Relaxed structures from a DFT study of one HF molecule in hydrogenated amorphous silicon carbonitride (SiCN:H) with 39% H (modelled as Si36N22C28H54)

They can include metastable forms, forms that only their symmetry keeps from distorting, and reference structures, such as a clean host or a free molecule. Many lattices were held, and may come from another functional. Learned potentials proposed many of the starting structures, and made any amorphous part.

A cell of the film with one added HF (28 C, 1 F, 55 H, 22 N and 36 Si atoms), relaxed in r2SCAN+rVV10:
142
Lattice="11.5256 -0.1591 -0.205 -0.1579 11.5632 0.3042 -0.2046 0.3051 11.4798" pbc="T T T"
C 0.596 6.864 0.232
H 10.509 8.939 0.236
H -0.048 3.498 0.303
C 5.863 3.811 0.269
Si 0.421 8.742 0.31
Si 5.948 1.96 0.354
C 5.532 7.552 0.356
H 8.133 1.095 0.491
H 4.871 4.156 0.591
H 1.578 6.6 0.639
H 5.334 6.523 0.694
Si 10.805 5.579 0.755
H 6.604 4.287 0.922
C 11.439 3.828 1.08
F 8.259 10.402 1.173
H 7.263 10.451 1.372
N 2.229 2.063 1.535
H 10.626 3.321 1.626
N 5.753 10.339 1.572
N 1.249 9.404 1.718
Si 2.941 9.66 1.7
H 2.552 4.596 1.779
N 5.659 1.448 1.964
H 9.005 6.217 1.953
Si 5.603 8.579 1.953
H 7.847 8.492 2.089
Si 1.517 3.589 2.161
N 10.005 6.203 2.163
H 9.971 9.079 2.199
H 3.591 7.354 2.293
H 5.059 2.164 2.373
N 3.373 11.145 2.553
H 1.481 6.31 2.658
C 3.883 8.337 2.713
H 0.042 0.479 2.843
Si 2.494 0.861 2.801
H 7.574 5.338 2.804
N 7.097 8.325 2.765
Si 5.096 11.407 2.753
H 4.651 4.794 3.068
C 10.467 8.908 3.16
H 6.717 2.74 3.282
Si 0.63 9.715 3.325
H 8.298 0.941 3.415
H 9.052 3.486 3.647
Si 10.275 7.106 3.618
C 0.745 11.583 3.659
H 9.92 9.529 3.865
N 3.337 1.732 4.09
C 1.217 3.916 4.104
Si 1.491 5.807 4.051
Si 7.902 5.504 4.246
C 6.256 2.862 4.262
H 0.744 0.18 4.432
Si 5.258 4.418 4.377
Si 7.608 8.531 4.396
Si 7.643 0.13 4.475
Si 3.125 8.198 4.458
N 1.467 8.755 4.516
C 5.66 11.307 4.472
Si 5.017 1.436 4.636
C 9.044 3.955 4.649
C 8.738 7.093 4.659
N 2.871 6.478 4.86
N 8.208 10.127 4.877
Si 10.983 4.387 4.984
N 6.328 5.634 4.984
C -0.021 6.399 4.956
Si 2.554 2.975 5.154
N 6.21 8.377 5.348
H 9.061 10.137 5.429
Si 7.666 2.876 5.54
C 4.024 4.059 5.689
H 9.077 6.988 5.697
Si 5.42 9.871 5.719
N 7.77 1.132 5.949
Si 0.719 7.918 5.892
C 3.754 9.204 5.91
H 9.988 8.826 6.041
H 2.988 9.972 5.989
Si 6.044 6.872 6.163
Si 3.363 5.62 6.324
H 2.345 11.397 6.3
C 4.876 1.387 6.415
H 11.288 3.9 6.351
C 10.938 8.773 6.56
Si 3.176 0.744 6.947
H 0.987 1.926 6.898
C 2.038 2.247 6.886
Si 5.051 3.161 6.975
N 4.53 6.705 6.977
H -0.206 9.944 6.952
Si 6.45 0.696 7.051
C 6.889 3.644 7.071
H 7.027 4.723 7.101
H 7.119 6.793 7.191
N 1.874 7.773 7.249
Si 3.591 8.117 7.402
C 6.07 10.445 7.359
H 10.724 8.321 7.538
N 2.317 5.031 7.591
H 6.966 9.867 7.625
H 7.288 3.243 8.003
H 1.359 7.656 8.119
H 1.862 5.716 8.179
Si 2.541 3.449 8.289
N 4.235 3.095 8.508
N 6.334 1.309 8.683
Si 4.917 10.293 8.799
H 8.95 11.125 8.794
N 4.156 8.716 8.941
C 3.455 11.548 8.883
H 9.563 1.131 9.178
Si 4.637 1.535 9.163
C 9.042 0.189 9.386
H 0.988 8.896 9.453
H -0.133 10.239 9.621
Si 7.283 0.507 9.886
H 9.641 5.309 10.011
C 1.985 3.43 10.12
C 0.743 9.758 10.078
H 0.889 3.427 10.205
Si 2.202 10.915 10.232
C 6.01 10.578 10.299
H 2.316 4.428 10.461
H 9.394 11.233 10.51
H 0.436 6.886 10.647
N 1.644 0.685 10.749
H 5.817 4.463 10.722
H 8.825 6.718 10.703
H 2.912 7.267 10.678
Si 3.909 8.367 10.66
H 6.481 9.672 10.682
H 0.643 0.652 10.91
C 9.252 5.736 10.944
C 4.365 1.397 10.971
N 7.215 1.559 11.262
Si 2.534 2.029 11.326
H 8.435 5.085 11.277
H 6.307 7.805 11.344
C 3.297 9.971 11.413
Si 4.751 11.096 11.536

A cell of the film with one added HF (28 C, 1 F, 55 H, 22 N and 36 Si atoms), relaxed in r2SCAN+rVV10:
142
Lattice="11.5256 -0.1591 -0.205 -0.1579 11.5632 0.3042 -0.2046 0.3051 11.4798" pbc="T T T"
C 0.599 6.878 0.224
H 10.507 8.945 0.23
H -0.039 3.502 0.299
C 5.897 3.795 0.269
Si 0.426 8.757 0.302
Si 5.947 1.944 0.375
C 5.524 7.557 0.354
H 8.167 1.134 0.502
H 4.908 4.159 0.577
H 1.581 6.62 0.636
Si 10.813 5.587 0.744
H 5.316 6.535 0.706
H 6.638 4.268 0.925
C 11.445 3.837 1.074
N 2.226 2.066 1.539
H 10.63 3.335 1.621
N 5.695 10.336 1.579
N 1.244 9.412 1.716
Si 2.941 9.662 1.7
H 2.558 4.598 1.783
Si 5.608 8.612 1.94
N 5.615 1.455 1.982
H 9.006 6.163 1.965
H 7.859 8.391 2.062
Si 1.52 3.594 2.162
N 10.009 6.207 2.152
H 9.989 9.058 2.174
H 4.958 2.15 2.341
H 3.595 7.346 2.296
N 3.342 11.144 2.576
H 1.484 6.311 2.653
C 3.883 8.332 2.708
Si 5.072 11.397 2.745
H 0.023 0.485 2.836
Si 2.473 0.863 2.813
H 7.574 5.345 2.793
N 7.105 8.334 2.75
H 4.654 4.783 3.062
C 10.467 8.909 3.148
H 6.699 2.742 3.271
Si 0.631 9.725 3.325
H 8.276 0.958 3.389
H 9.054 3.492 3.637
Si 10.279 7.105 3.61
C 0.72 11.594 3.665
H 9.91 9.53 3.844
Si 1.493 5.811 4.048
N 3.331 1.738 4.094
C 1.216 3.921 4.105
Si 7.901 5.514 4.236
C 6.257 2.86 4.259
Si 7.62 0.124 4.431
H 0.691 0.19 4.434
Si 5.255 4.419 4.375
Si 3.123 8.201 4.45
Si 7.617 8.543 4.38
N 1.464 8.761 4.515
C 5.647 11.312 4.471
Si 5.011 1.441 4.628
C 9.045 3.962 4.638
C 8.74 7.099 4.647
N 2.873 6.48 4.856
N 8.214 10.142 4.852
Si 10.99 4.389 4.981
N 6.329 5.637 4.975
C -0.019 6.403 4.95
Si 2.549 2.978 5.16
N 6.221 8.387 5.336
H 9.085 10.195 5.38
Si 7.663 2.902 5.524
C 4.026 4.063 5.69
H 9.08 6.997 5.685
Si 5.419 9.873 5.715
N 7.793 1.134 5.943
Si 0.714 7.925 5.891
C 3.755 9.206 5.904
H 9.98 8.834 6.046
H 2.991 9.976 5.984
Si 6.047 6.881 6.151
F 10.205 0.385 6.347
H 9.267 0.725 6.301
H 11.285 3.903 6.349
Si 3.365 5.626 6.322
H 2.361 11.405 6.291
C 4.889 1.395 6.411
C 10.928 8.757 6.567
Si 3.182 0.749 6.944
H 0.996 1.914 6.901
C 2.042 2.25 6.89
Si 5.053 3.167 6.974
N 4.536 6.712 6.968
H -0.233 9.925 6.996
Si 6.445 0.693 7.058
C 6.894 3.65 7.066
H 7.032 4.729 7.105
H 7.125 6.799 7.176
N 1.875 7.773 7.244
Si 3.591 8.12 7.396
C 6.077 10.444 7.357
H 10.704 8.269 7.526
N 2.329 5.035 7.596
H 6.972 9.866 7.622
H 7.296 3.241 7.994
H 1.362 7.661 8.116
H 1.874 5.72 8.184
Si 2.548 3.45 8.291
N 4.246 3.095 8.51
N 6.351 1.307 8.69
Si 4.918 10.289 8.8
N 4.155 8.716 8.936
H 9.002 11.058 8.912
C 3.463 11.551 8.878
Si 4.642 1.535 9.168
H 9.592 1.08 9.261
H 0.962 8.916 9.437
C 9.047 0.153 9.476
H -0.145 10.266 9.613
Si 7.275 0.492 9.903
H 9.657 5.309 9.999
C 1.997 3.436 10.124
C 0.728 9.778 10.066
H 0.9 3.439 10.208
Si 2.199 10.92 10.224
C 6.006 10.568 10.304
H 2.332 4.433 10.464
H 0.445 6.9 10.64
H 9.375 11.22 10.632
N 1.648 0.693 10.742
H 5.866 4.436 10.72
H 8.836 6.719 10.681
H 2.909 7.263 10.664
Si 3.899 8.368 10.657
H 6.466 9.66 10.694
H 0.639 0.691 10.848
C 9.264 5.739 10.928
C 4.371 1.392 10.974
N 7.213 1.518 11.299
Si 2.539 2.03 11.329
H 8.444 5.09 11.26
H 6.292 7.79 11.33
C 3.281 9.972 11.402
Si 4.75 11.083 11.55

A cell of the film with one added HF (28 C, 1 F, 55 H, 22 N and 36 Si atoms), relaxed in r2SCAN+rVV10:
142
Lattice="11.5256 -0.1591 -0.205 -0.1579 11.5632 0.3042 -0.2046 0.3051 11.4798" pbc="T T T"
C 0.59 6.875 0.222
H 10.504 8.95 0.216
H -0.049 3.505 0.285
C 5.913 3.787 0.268
Si 0.421 8.749 0.292
Si 5.957 1.935 0.377
C 5.514 7.553 0.351
H 8.173 1.115 0.5
H 4.923 4.153 0.573
H 1.571 6.616 0.634
Si 10.802 5.586 0.734
H 5.302 6.531 0.702
H 6.653 4.258 0.926
C 11.44 3.834 1.063
N 2.224 2.059 1.542
H 10.626 3.33 1.61
N 5.69 10.329 1.58
N 1.236 9.416 1.707
Si 2.935 9.663 1.698
H 2.555 4.594 1.759
Si 5.598 8.606 1.939
N 5.623 1.449 1.981
H 8.994 6.121 1.976
Si 1.516 3.594 2.147
H 7.847 8.352 2.07
N 9.998 6.193 2.153
H 9.985 9.042 2.153
H 4.978 2.151 2.346
H 3.581 7.345 2.293
H 1.485 6.316 2.64
N 3.341 11.144 2.577
C 3.871 8.33 2.706
Si 5.075 11.393 2.75
Si 2.471 0.86 2.815
H 7.555 5.344 2.807
N 7.09 8.322 2.755
H 0.015 0.492 2.858
H 4.642 4.802 3.065
C 10.453 8.904 3.134
H 6.689 2.748 3.275
Si 0.618 9.719 3.314
H 8.279 0.948 3.405
H 9.036 3.494 3.636
Si 10.264 7.1 3.604
C 0.717 11.588 3.667
H 9.883 9.528 3.819
Si 1.482 5.813 4.032
N 3.321 1.735 4.101
C 1.212 3.922 4.087
Si 7.89 5.511 4.249
C 6.244 2.871 4.262
H 0.714 0.17 4.442
Si 5.247 4.428 4.374
Si 3.109 8.206 4.445
Si 7.6 8.536 4.384
Si 7.627 0.133 4.466
N 1.45 8.759 4.508
C 5.646 11.313 4.473
Si 5.01 1.441 4.633
C 9.033 3.96 4.64
C 8.73 7.097 4.652
N 2.864 6.476 4.848
C -0.026 6.402 4.942
N 8.202 10.134 4.859
Si 10.974 4.391 4.963
N 6.316 5.642 4.988
Si 2.544 2.987 5.145
N 6.201 8.387 5.341
H 9.052 10.142 5.418
Si 7.66 2.88 5.533
C 4.01 4.071 5.69
H 9.078 6.993 5.688
Si 5.408 9.881 5.713
N 7.762 1.136 5.941
Si 0.698 7.929 5.889
C 3.737 9.221 5.897
H 9.964 8.833 6.035
H 2.974 9.994 5.968
Si 6.036 6.886 6.163
H 11.301 3.865 6.306
Si 3.366 5.64 6.309
H 2.317 11.435 6.315
C 4.872 1.401 6.417
C 10.913 8.774 6.554
H 0.984 1.966 6.927
C 2.031 2.296 6.9
Si 6.447 0.701 7.05
Si 3.172 0.771 6.955
Si 5.051 3.171 6.973
N 4.516 6.722 6.979
H -0.231 9.941 6.963
C 6.887 3.651 7.065
H 7.033 4.728 7.099
H 7.106 6.808 7.193
N 1.863 7.789 7.236
Si 3.565 8.144 7.39
C 6.061 10.451 7.355
H 10.709 8.291 7.518
H 6.955 9.87 7.62
N 2.353 5.094 7.705
H 7.287 3.246 7.996
H 0.822 5.471 7.963
H 1.347 7.474 8.056
Si 2.566 3.444 8.327
F -0.016 5.855 8.345
N 4.256 3.101 8.519
H 2.566 5.737 8.474
N 6.346 1.307 8.689
Si 4.909 10.297 8.797
H 8.963 11.103 8.835
N 4.143 8.725 8.932
C 3.452 11.563 8.882
Si 4.648 1.533 9.174
H 9.579 1.094 9.253
C 9.041 0.156 9.433
H 0.96 8.912 9.42
H -0.149 10.26 9.613
Si 7.274 0.488 9.894
H 9.67 5.363 9.977
C 2.012 3.432 10.149
C 0.728 9.771 10.057
H 0.916 3.451 10.223
Si 2.192 10.918 10.225
C 6.002 10.566 10.3
H 2.35 4.426 10.497
H 9.386 11.179 10.55
H 0.422 6.89 10.639
H 2.905 7.259 10.649
N 1.645 0.693 10.744
H 5.888 4.428 10.721
H 8.796 6.712 10.711
Si 3.893 8.371 10.652
H 6.459 9.652 10.682
H 0.645 0.663 10.912
C 9.255 5.736 10.921
C 4.375 1.388 10.979
H 8.459 5.05 11.231
N 7.22 1.504 11.297
Si 2.545 2.02 11.341
H 6.284 7.783 11.33
C 3.278 9.971 11.401
Si 4.75 11.078 11.551

A cell of the film with one added HF (28 C, 1 F, 55 H, 22 N and 36 Si atoms), relaxed in r2SCAN+rVV10:
142
Lattice="11.5256 -0.1591 -0.205 -0.1579 11.5632 0.3042 -0.2046 0.3051 11.4798" pbc="T T T"
C 0.593 6.876 0.227
H 10.504 8.947 0.224
H -0.052 3.49 0.307
C 5.951 3.779 0.32
Si 0.423 8.754 0.299
Si 5.968 1.934 0.382
C 5.515 7.552 0.35
H 8.182 1.103 0.495
H 4.969 4.154 0.643
H 1.574 6.618 0.641
Si 10.804 5.583 0.739
H 5.301 6.524 0.682
H 6.7 4.21 0.995
C 11.439 3.833 1.078
N 2.226 2.064 1.541
H 10.625 3.337 1.632
N 5.692 10.325 1.578
N 1.24 9.416 1.709
Si 2.942 9.661 1.693
H 2.553 4.599 1.781
Si 5.603 8.601 1.929
N 5.627 1.436 1.984
H 8.996 6.126 1.975
N 10 6.203 2.148
H 7.851 8.34 2.053
Si 1.519 3.593 2.16
H 9.983 9.054 2.164
H 4.982 2.141 2.343
H 3.587 7.341 2.29
N 3.342 11.139 2.578
H 1.498 6.317 2.66
C 3.876 8.326 2.703
N 7.099 8.32 2.743
Si 5.078 11.385 2.748
Si 2.478 0.862 2.812
H 7.57 5.34 2.8
H 0.018 0.495 2.861
H 4.634 4.793 3.07
C 10.46 8.909 3.14
H 6.696 2.744 3.272
Si 0.625 9.724 3.314
H 8.282 0.945 3.402
H 9.048 3.49 3.642
Si 10.268 7.104 3.603
C 0.722 11.591 3.667
H 9.895 9.531 3.831
N 3.327 1.736 4.097
C 1.214 3.923 4.107
Si 1.493 5.812 4.051
Si 7.897 5.505 4.241
C 6.251 2.866 4.258
H 0.723 0.175 4.443
Si 5.248 4.418 4.373
Si 3.118 8.206 4.439
Si 7.606 8.539 4.369
Si 7.629 0.132 4.464
N 1.458 8.76 4.506
C 5.65 11.307 4.472
Si 5.014 1.436 4.628
C 9.041 3.958 4.644
C 8.732 7.097 4.647
C -0.025 6.406 4.946
N 2.872 6.487 4.87
N 8.205 10.132 4.858
Si 10.981 4.391 4.979
N 6.32 5.639 4.975
Si 2.55 2.978 5.16
N 6.202 8.389 5.321
H 9.051 10.142 5.421
Si 7.662 2.876 5.534
C 4.022 4.065 5.695
H 9.077 6.999 5.684
Si 5.413 9.881 5.71
N 7.767 1.131 5.941
Si 0.706 7.926 5.877
C 3.746 9.21 5.892
H 9.979 8.842 6.021
H 2.983 9.984 5.965
Si 6.051 6.891 6.133
H 11.285 3.914 6.35
Si 3.353 5.622 6.324
H 2.341 11.406 6.31
C 4.878 1.389 6.41
C 10.926 8.782 6.545
H 0.987 1.935 6.911
C 2.037 2.259 6.896
H -0.214 9.95 6.944
Si 6.449 0.694 7.049
Si 3.178 0.755 6.952
Si 5.053 3.158 6.975
N 4.535 6.715 6.998
C 6.889 3.646 7.066
H 7.026 4.725 7.101
H 7.108 6.81 7.175
N 1.858 7.781 7.237
Si 3.562 8.153 7.389
C 6.063 10.442 7.355
H 10.705 8.325 7.518
N 2.337 5.044 7.614
H 6.954 9.859 7.624
H 7.286 3.248 8.001
H 1.346 7.66 8.108
H 1.897 5.728 8.215
Si 2.555 3.454 8.305
N 4.244 3.087 8.506
H 4.999 6.236 8.489
N 6.346 1.302 8.687
Si 4.906 10.296 8.798
H 8.96 11.087 8.833
N 4.125 8.731 8.925
C 3.456 11.559 8.884
H 9.575 1.087 9.233
Si 4.646 1.536 9.173
C 9.04 0.149 9.425
F 5.269 6.038 9.411
H 0.968 8.92 9.437
H -0.15 10.263 9.617
Si 7.272 0.481 9.892
H 9.661 5.305 9.992
C 2.019 3.449 10.138
C 0.727 9.78 10.066
H 0.925 3.487 10.24
Si 2.2 10.923 10.229
C 6.002 10.56 10.298
H 2.396 4.435 10.469
H 9.389 11.183 10.546
H 0.442 6.895 10.643
Si 3.896 8.352 10.649
N 1.65 0.7 10.744
H 8.828 6.709 10.671
H 2.881 7.273 10.66
H 6.456 9.646 10.684
H 5.917 4.464 10.789
H 0.649 0.677 10.903
C 9.261 5.731 10.92
C 4.38 1.393 10.979
H 8.44 5.08 11.242
N 7.225 1.492 11.297
Si 2.551 2.033 11.333
H 6.272 7.772 11.31
C 3.281 9.968 11.398
Si 4.751 11.078 11.549

A cell of the film with one added HF (28 C, 1 F, 55 H, 22 N and 36 Si atoms), relaxed in r2SCAN+rVV10:
142
Lattice="11.5256 -0.1591 -0.205 -0.1579 11.5632 0.3042 -0.2046 0.3051 11.4798" pbc="T T T"
C 0.572 6.879 0.22
H 10.511 8.979 0.228
H -0.036 3.498 0.304
C 5.904 3.794 0.267
C 5.534 7.556 0.348
Si 0.424 8.757 0.303
Si 5.953 1.944 0.374
H 8.153 1.098 0.523
H 4.91 4.155 0.568
H 1.559 6.615 0.618
Si 10.798 5.577 0.746
H 5.33 6.533 0.699
H 6.638 4.268 0.929
C -0.075 3.992 1.284
N 2.228 2.061 1.539
H 10.637 3.328 1.627
N 5.704 10.333 1.577
N 1.249 9.413 1.711
Si 2.949 9.661 1.7
H 2.564 4.594 1.786
Si 5.615 8.608 1.935
N 5.635 1.449 1.978
H 8.998 6.113 1.995
H 7.863 8.334 2.068
Si 1.524 3.592 2.165
N 10.003 6.199 2.158
H 9.992 9.048 2.169
H 3.6 7.344 2.292
H 5.003 2.154 2.359
N 3.354 11.143 2.574
H 1.482 6.308 2.653
C 3.888 8.329 2.706
Si 5.088 11.394 2.75
Si 2.486 0.861 2.812
H 7.576 5.338 2.809
N 7.105 8.324 2.753
H 0.028 0.489 2.861
H 4.654 4.79 3.067
C 10.469 8.905 3.145
H 6.71 2.74 3.279
Si 0.634 9.718 3.321
H 8.291 0.946 3.409
H 9.055 3.49 3.647
Si 10.276 7.101 3.612
C 0.732 11.587 3.668
H 9.903 9.528 3.835
Si 1.493 5.809 4.049
N 3.335 1.735 4.096
C 1.219 3.918 4.107
C 6.259 2.863 4.263
Si 7.903 5.505 4.253
H 0.733 0.173 4.443
Si 5.26 4.419 4.377
Si 3.13 8.198 4.448
Si 7.611 8.534 4.384
Si 7.638 0.129 4.469
N 1.469 8.756 4.508
C 5.658 11.309 4.473
Si 5.019 1.436 4.633
C 9.047 3.956 4.649
C 8.74 7.096 4.654
N 2.873 6.479 4.858
N 8.215 10.131 4.861
Si 10.987 4.39 4.984
N 6.33 5.636 4.985
C -0.019 6.403 4.953
Si 2.556 2.979 5.158
N 6.214 8.383 5.339
H 9.053 10.136 5.437
Si 7.67 2.875 5.538
C 4.028 4.062 5.691
H 9.08 7 5.693
Si 5.42 9.874 5.715
N 7.776 1.13 5.948
Si 0.722 7.923 5.887
C 3.755 9.205 5.904
H 9.999 8.844 6.015
H 2.99 9.975 5.98
Si 6.049 6.879 6.161
Si 3.367 5.624 6.323
H 2.35 11.401 6.303
C 4.882 1.39 6.416
H 11.292 3.906 6.352
C 10.943 8.784 6.546
Si 3.183 0.748 6.948
H 0.993 1.93 6.906
C 2.044 2.252 6.893
H -0.193 9.952 6.937
Si 6.453 0.693 7.049
Si 5.056 3.164 6.974
N 4.533 6.711 6.972
C 6.894 3.644 7.07
H 7.033 4.723 7.102
H 7.124 6.8 7.185
N 1.874 7.776 7.245
Si 3.591 8.12 7.396
C 6.074 10.443 7.36
H 10.707 8.337 7.52
N 2.327 5.035 7.596
H 6.96 9.849 7.622
H 7.293 3.243 8.003
H 1.357 7.657 8.114
H 1.875 5.721 8.185
Si 2.552 3.454 8.295
N 4.246 3.096 8.51
N 6.346 1.308 8.689
H 8.999 11.292 8.747
Si 4.918 10.288 8.798
N 4.151 8.717 8.938
C 3.462 11.552 8.883
Si 4.642 1.536 9.167
F 8.598 8.643 9.276
C 9.048 0.2 9.43
H 9.584 1.155 9.369
H 0.983 8.907 9.446
H 8.638 9.543 9.53
H -0.135 10.248 9.602
Si 7.265 0.502 9.899
H 9.646 5.274 10.013
C 2.003 3.439 10.128
C 0.738 9.772 10.067
H 0.907 3.447 10.217
Si 2.206 10.92 10.227
C 6.014 10.568 10.302
H 2.344 4.434 10.466
H 9.409 11.155 10.49
H 0.402 6.909 10.633
N 1.651 0.694 10.742
H 5.879 4.438 10.72
H 8.762 6.635 10.706
H 2.909 7.263 10.672
Si 3.904 8.366 10.658
H 6.457 9.654 10.7
H 0.655 0.65 10.932
C 9.242 5.68 10.949
C 4.376 1.393 10.974
N 7.225 1.518 11.298
Si 2.545 2.031 11.332
H 8.467 4.984 11.29
H 6.299 7.793 11.318
C 3.289 9.971 11.402
Si 4.755 11.084 11.551

A cell of the film with one added HF (28 C, 1 F, 55 H, 22 N and 36 Si atoms), relaxed in r2SCAN+rVV10:
142
Lattice="11.5256 -0.1591 -0.205 -0.1579 11.5632 0.3042 -0.2046 0.3051 11.4798" pbc="T T T"
C 0.55 6.867 0.19
H 10.531 8.976 0.231
H -0.04 3.49 0.306
C 5.886 3.804 0.257
C 5.533 7.568 0.333
Si 0.463 8.745 0.286
Si 5.942 1.953 0.362
H 8.156 1.137 0.491
H 4.894 4.163 0.566
H 1.535 6.581 0.579
Si 10.779 5.56 0.731
H 5.339 6.54 0.676
H 6.624 4.28 0.913
C -0.072 3.99 1.284
N 2.231 2.07 1.527
H 10.647 3.326 1.635
N 5.695 10.34 1.567
N 1.248 9.406 1.699
Si 2.952 9.669 1.689
H 2.567 4.603 1.777
Si 5.611 8.616 1.92
N 5.619 1.458 1.967
H 8.985 6.087 1.994
N 9.99 6.216 2.129
H 7.856 8.305 2.053
Si 1.531 3.598 2.156
H 9.969 9.071 2.169
H 4.979 2.16 2.342
H 3.595 7.349 2.28
H 1.48 6.316 2.638
N 3.346 11.148 2.565
C 3.884 8.335 2.693
N 7.1 8.327 2.738
Si 5.081 11.402 2.738
H 0.022 0.493 2.831
Si 2.481 0.869 2.799
H 7.569 5.344 2.795
H 4.648 4.801 3.056
C 10.464 8.913 3.133
H 6.701 2.748 3.263
Si 0.63 9.724 3.309
H 8.283 0.953 3.391
H 9.048 3.496 3.632
Si 10.269 7.106 3.592
C 0.724 11.594 3.645
H 9.909 9.529 3.838
Si 1.491 5.817 4.034
N 3.329 1.742 4.083
C 1.218 3.927 4.095
C 6.254 2.872 4.248
Si 7.896 5.511 4.24
H 0.716 0.18 4.418
Si 5.254 4.427 4.365
Si 3.126 8.207 4.436
Si 7.606 8.542 4.368
Si 7.633 0.138 4.453
N 1.464 8.765 4.497
C 5.653 11.316 4.46
Si 5.015 1.444 4.619
C 9.043 3.963 4.634
C 8.735 7.102 4.635
N 2.867 6.488 4.846
N 8.211 10.138 4.844
C -0.024 6.41 4.934
Si 10.983 4.397 4.969
N 6.324 5.644 4.972
Si 2.553 2.986 5.148
N 6.21 8.39 5.325
Si 7.664 2.882 5.524
H 9.022 10.138 5.457
C 4.023 4.07 5.68
H 9.08 7.006 5.673
Si 5.419 9.882 5.704
N 7.769 1.138 5.931
Si 0.717 7.928 5.874
C 3.751 9.214 5.891
H 9.996 8.85 5.996
H 2.988 9.985 5.967
Si 6.043 6.887 6.147
H 11.288 3.917 6.338
Si 3.362 5.632 6.311
H 2.343 11.41 6.288
C 4.876 1.398 6.401
C 10.932 8.78 6.537
Si 3.178 0.756 6.933
H 0.987 1.937 6.892
C 2.038 2.259 6.879
Si 6.449 0.703 7.037
Si 5.051 3.171 6.963
N 4.528 6.72 6.959
H -0.207 9.944 6.951
C 6.89 3.653 7.056
H 7.029 4.731 7.086
H 7.119 6.81 7.172
N 1.869 7.784 7.232
C 6.072 10.451 7.346
Si 3.587 8.13 7.384
H 10.685 8.317 7.502
N 2.321 5.044 7.584
H 6.965 9.873 7.622
H 7.29 3.252 7.988
H 1.353 7.656 8.1
H 1.873 5.729 8.176
Si 2.545 3.461 8.281
N 4.238 3.104 8.498
N 6.337 1.32 8.672
Si 4.918 10.3 8.787
N 4.147 8.727 8.925
H 9.01 11.111 8.888
C 3.456 11.558 8.867
H 9.501 1.211 9.125
Si 4.637 1.543 9.154
C 9.05 0.253 9.412
H 0.965 8.926 9.413
H -0.151 10.264 9.617
Si 7.27 0.512 9.879
H 9.652 5.209 10.007
F 8.718 8.692 10.013
C 1.992 3.443 10.114
C 0.731 9.779 10.055
H 0.896 3.449 10.202
Si 2.204 10.93 10.213
C 6.008 10.583 10.289
H 2.331 4.439 10.454
H 0.372 6.907 10.6
Si 3.904 8.377 10.645
H 9.45 11.418 10.574
N 1.644 0.698 10.732
H 5.854 4.448 10.709
H 8.647 6.477 10.712
H 2.906 7.276 10.662
H 9.369 8.926 10.668
H 6.484 9.676 10.66
H 0.635 0.702 10.835
C 9.225 5.578 10.948
C 4.366 1.399 10.961
N 7.209 1.53 11.282
Si 2.54 2.037 11.317
H 8.53 4.806 11.301
H 6.3 7.823 11.302
C 3.283 9.98 11.39
Si 4.756 11.091 11.537
